Relaxed crystal structures

Ti8O13 (C2/m), relaxed in r2SCAN:
{"group": "C2/m", "cell": {"a": 9.774, "b": 3.832, "c": 12.196, "beta": 95.62}, "sites": [["Ti", "4i", 0.8314, 0, 0.0852], ["Ti", "4i", 0.0978, 0, 0.1525], ["Ti", "4i", 0.7646, 0, 0.3163], ["Ti", "4i", 0.048, 0, 0.3924], ["O", "2a", 0, 0, 0], ["O", "4i", 0.284, 0, 0.072], ["O", "4i", 0.6453, 0, 0.1591], ["O", "4i", 0.9346, 0, 0.2363], ["O", "4i", 0.2256, 0, 0.3042], ["O", "4i", 0.5812, 0, 0.3782], ["O", "4i", 0.8716, 0, 0.4545]]}

Ti8O13 (C2/m), no spin, relaxed in r2SCAN:
{"group": "C2/m", "cell": {"a": 9.688, "b": 3.851, "c": 12.167, "beta": 95.5}, "sites": [["Ti", "4i", 0.8301, 0, 0.0843], ["Ti", "4i", 0.1004, 0, 0.1525], ["Ti", "4i", 0.7631, 0, 0.3168], ["Ti", "4i", 0.0478, 0, 0.3928], ["O", "2a", 0, 0, 0], ["O", "4i", 0.2895, 0, 0.0726], ["O", "4i", 0.6411, 0, 0.1573], ["O", "4i", 0.9346, 0, 0.2349], ["O", "4i", 0.2261, 0, 0.304], ["O", "4i", 0.5777, 0, 0.3773], ["O", "4i", 0.8689, 0, 0.4552]]}
